Relaxed crystal structures

ZnAl2O4 (Fd-3m), relaxed in HSE06:
{"group": "Fd-3m", "origin": 2, "cell": {"a": 8.081}, "sites": [["Zn", "8a", 0.125, 0.125, 0.125], ["Al", "16d", 0.5, 0.5, 0.5], ["O", "32e", 0.2643, 0.2643, 0.2643]]}

CdAl2O4 (Fd-3m), relaxed in HSE06:
{"group": "Fd-3m", "origin": 2, "cell": {"a": 8.367}, "sites": [["Cd", "8a", 0.125, 0.125, 0.125], ["Al", "16d", 0.5, 0.5, 0.5], ["O", "32e", 0.2701, 0.2701, 0.2701]]}

CdGa2O4 (Fd-3m), relaxed in HSE06:
{"group": "Fd-3m", "origin": 2, "cell": {"a": 8.611}, "sites": [["Cd", "8a", 0.125, 0.125, 0.125], ["Ga", "16d", 0.5, 0.5, 0.5], ["O", "32e", 0.268, 0.268, 0.268]]}

HgAl2O4 (Fd-3m), relaxed in HSE06:
{"group": "Fd-3m", "origin": 2, "cell": {"a": 8.445}, "sites": [["Hg", "8a", 0.125, 0.125, 0.125], ["Al", "16d", 0.5, 0.5, 0.5], ["O", "32e", 0.2719, 0.2719, 0.2719]]}

PbY2O4 (Fd-3m), relaxed in r2SCAN:
{"group": "Fd-3m", "origin": 2, "cell": {"a": 9.803}, "sites": [["Pb", "8a", 0.125, 0.125, 0.125], ["Y", "16d", 0.5, 0.5, 0.5], ["O", "32e", 0.2678, 0.2678, 0.2678]]}

HgSc2O4 (Fd-3m), relaxed in HSE06:
{"group": "Fd-3m", "origin": 2, "cell": {"a": 9.059}, "sites": [["Hg", "8a", 0.125, 0.125, 0.125], ["Sc", "16d", 0.5, 0.5, 0.5], ["O", "32e", 0.2674, 0.2674, 0.2674]]}

Mg2GeO4 (Fd-3m), relaxed in HSE06:
{"group": "Fd-3m", "origin": 2, "cell": {"a": 8.247}, "sites": [["Ge", "8a", 0.125, 0.125, 0.125], ["Mg", "16d", 0.5, 0.5, 0.5], ["O", "32e", 0.2495, 0.2495, 0.2495]]}

Zn2GeO4 (Fd-3m), relaxed in HSE06:
{"group": "Fd-3m", "origin": 2, "cell": {"a": 8.339}, "sites": [["Ge", "8a", 0.125, 0.125, 0.125], ["Zn", "16d", 0.5, 0.5, 0.5], ["O", "32e", 0.2481, 0.2481, 0.2481]]}

ZnGa2O4 (Fd-3m), relaxed in HSE06:
{"group": "Fd-3m", "origin": 2, "cell": {"a": 8.336}, "sites": [["Zn", "8a", 0.125, 0.125, 0.125], ["Ga", "16d", 0.5, 0.5, 0.5], ["O", "32e", 0.2619, 0.2619, 0.2619]]}
